Relaxed structures: Fm-3m TiN(100) on I-42d AgAlSe2(101)

4 cells of TiN(100) on 1 of AgAlSe2(101), with [01-1] along [010]; the film is strained by +3.6% and −0.2% in the plane and −0.5% along its normal. The learned potential PET-MAD placed the film on the substrate, for up to three pairs of terminations. DFT then relaxed up to 6 Å on each side of the interface, with the rest of the substrate held and the rest of the film rigid, and the same atoms of each slab alone.

The interface (8 Ag, 8 Al, 24 N, 16 Se and 24 Ti atoms), relaxed in r2SCAN+rVV10:
80
Lattice="5.9761 0 0 2.9881 6.2045 0 0 0 46.08" pbc="T T F"
Se 3.868 2.917 6.977
Ag 5.735 1.438 7.573
Ag 5.642 4.197 8.35
Se 1.631 0.427 8.837
Al 3.069 2.38 9.121
Se 7.713 4.245 9.9
Al 2.989 6.187 10.544
Se 4.474 1.778 10.999
Ag 5.976 3.775 11.845
Se 4.264 5.686 12.5
Ag 2.988 1.392 13.154
Se 7.47 3.408 14
Al 2.988 5.214 14.464
Se 4.7 0.92 15.118
Al 5.976 2.831 15.773
Se 4.482 4.637 16.237
Ag 2.988 0.448 17.082
Se 1.276 2.359 17.737
Ag 2.988 4.27 18.392
Se 4.482 0.082 19.237
Al 5.976 1.887 19.701
Se 4.7 3.798 20.356
Al 5.976 5.709 21.01
Se 1.494 1.311 21.474
Ag 3.144 3.244 22.48
Se 7.26 5.165 22.904
Ag 6.182 0.674 23.675
Se 4.687 2.664 24.599
Al 5.994 4.639 24.857
Se 1.803 0.314 25.791
Se 7.937 4.325 26.116
Al 3.085 2.258 26.375
N 3.355 2.176 28.27
Ti 1.789 0.545 28.647
N 6.294 2.175 28.587
N 6.287 5.281 28.636
Ti 4.857 0.592 28.709
Ti 4.838 3.764 28.719
Ti 7.731 3.801 28.655
N 3.328 5.293 28.654
N 1.825 0.626 30.67
N 4.807 0.638 30.67
Ti 3.293 2.182 30.676
Ti 6.333 2.179 30.695
N 1.822 3.737 30.688
N 4.805 3.72 30.675
Ti 3.317 5.293 30.725
Ti 6.301 5.27 30.722
Ti 1.824 0.636 32.76
Ti 4.814 0.624 32.759
N 3.317 2.181 32.781
N 6.303 2.179 32.798
Ti 1.819 3.726 32.762
Ti 4.809 3.736 32.762
N 3.316 5.28 32.816
N 6.306 5.287 32.814
N 1.824 0.629 34.867
N 4.812 0.629 34.867
Ti 3.315 2.181 34.892
Ti 6.303 2.181 34.892
N 1.824 3.732 34.867
N 4.812 3.732 34.867
Ti 3.315 5.284 34.892
Ti 6.303 5.284 34.892
Ti 1.822 0.628 36.962
Ti 4.81 0.628 36.962
N 3.318 2.18 36.982
N 6.306 2.18 36.982
Ti 1.822 3.731 36.962
Ti 4.81 3.731 36.962
N 3.318 5.282 36.982
N 6.306 5.282 36.982
Ti 3.318 2.179 38.946
Ti 6.306 2.179 38.946
Ti 3.318 5.281 38.946
Ti 6.306 5.281 38.946
N 1.825 0.63 39.109
N 4.814 0.63 39.109
N 1.825 3.732 39.109
N 4.814 3.732 39.109

The strained slab of Fm-3m TiN(100) alone (24 N and 24 Ti atoms), relaxed in r2SCAN+rVV10:
48
Lattice="5.9761 0 0 2.9881 6.2045 0 0 0 24" pbc="T T F"
N 3.313 2.184 6.727
N 6.301 2.184 6.727
N 3.313 5.286 6.727
N 6.301 5.286 6.727
Ti 1.819 0.633 6.886
Ti 4.807 0.633 6.886
Ti 1.819 3.735 6.886
Ti 4.807 3.735 6.886
N 1.819 0.633 8.846
N 4.807 0.633 8.846
N 1.819 3.735 8.847
N 4.807 3.735 8.846
Ti 3.313 2.184 8.882
Ti 6.301 2.184 8.881
Ti 3.313 5.287 8.881
Ti 6.301 5.287 8.881
Ti 1.82 0.633 10.932
Ti 4.807 0.633 10.932
Ti 1.819 3.735 10.933
Ti 4.807 3.735 10.932
N 3.313 2.184 10.977
N 6.301 2.184 10.977
N 3.313 5.286 10.977
N 6.301 5.286 10.977
N 1.821 0.633 13.038
N 4.809 0.633 13.038
N 1.821 3.735 13.038
N 4.809 3.735 13.038
Ti 3.312 2.185 13.063
Ti 6.3 2.185 13.063
Ti 3.312 5.287 13.063
Ti 6.3 5.287 13.063
Ti 1.819 0.632 15.134
Ti 4.807 0.632 15.134
Ti 1.819 3.734 15.134
Ti 4.807 3.734 15.134
N 3.315 2.183 15.153
N 6.303 2.183 15.153
N 3.315 5.286 15.153
N 6.303 5.286 15.153
Ti 3.315 2.183 17.117
Ti 6.303 2.183 17.117
Ti 3.315 5.285 17.117
Ti 6.303 5.285 17.117
N 1.822 0.634 17.281
N 4.811 0.634 17.281
N 1.822 3.736 17.281
N 4.811 3.736 17.281

The interface (8 Ag, 8 Al, 24 N, 16 Se and 24 Ti atoms), relaxed in r2SCAN+rVV10:
80
Lattice="5.9761 0 0 2.9881 6.2045 0 0 0 46.08" pbc="T T F"
Se 1.581 0.528 6.888
Se 7.633 4.367 7.712
Al 2.615 2.254 7.997
Al 3.016 6.144 8.549
Se 4.627 1.885 9.136
Ag 6.149 3.979 9.841
Se 4.255 5.691 10.568
Ag 3 1.404 11.155
Se 7.47 3.408 12.058
Al 2.988 5.214 12.522
Se 4.7 0.92 13.177
Al 5.976 2.831 13.831
Se 4.482 4.637 14.295
Ag 2.988 0.448 15.141
Se 1.276 2.359 15.795
Ag 2.988 4.27 16.45
Se 4.482 0.082 17.296
Al 5.976 1.887 17.759
Se 4.7 3.798 18.414
Al 5.976 5.709 19.069
Se 1.494 1.311 19.532
Ag 2.988 3.326 20.378
Se 7.252 5.237 21.033
Ag 6.033 0.891 21.716
Se 4.507 2.923 22.473
Al 6.011 4.712 23.003
Se 1.71 0.394 23.706
Al 3.042 2.32 24.27
Se 7.565 4.182 24.766
Ag 3.283 6.048 25.916
Se 4.384 1.765 26.105
Ag 5.396 4.243 26.302
N 2.61 0.64 28.709
N 5.62 0.634 28.704
Ti 4.079 2.154 28.696
N 2.605 3.736 28.676
N 5.637 3.738 28.683
Ti 4.117 5.317 28.744
Ti 1.12 2.199 28.789
Ti 7.127 5.299 28.753
N 4.117 5.295 30.742
N 7.105 5.286 30.742
Ti 2.63 0.639 30.793
Ti 5.606 0.637 30.792
N 1.126 2.193 30.756
N 4.114 2.188 30.756
Ti 2.639 3.735 30.782
Ti 5.587 3.746 30.782
Ti 1.127 2.195 32.847
N 2.621 0.637 32.891
N 5.611 0.641 32.89
Ti 4.114 2.185 32.851
N 2.623 3.74 32.888
N 5.61 3.737 32.884
Ti 4.117 5.283 32.859
Ti 7.107 5.295 32.857
Ti 2.621 0.638 34.978
Ti 5.609 0.638 34.978
N 1.13 2.188 34.953
N 4.118 2.188 34.953
Ti 2.621 3.74 34.978
Ti 5.609 3.74 34.978
N 4.118 5.291 34.953
N 7.106 5.291 34.953
Ti 1.128 2.187 37.049
Ti 4.117 2.187 37.049
Ti 4.117 5.29 37.049
Ti 7.104 5.29 37.049
N 2.624 0.637 37.068
N 5.612 0.637 37.068
N 2.624 3.739 37.068
N 5.612 3.739 37.068
Ti 2.624 0.636 39.032
Ti 5.612 0.636 39.032
Ti 2.624 3.738 39.032
Ti 5.612 3.738 39.032
N 1.132 2.189 39.196
N 4.12 2.189 39.196
N 4.12 5.291 39.196
N 7.108 5.291 39.196
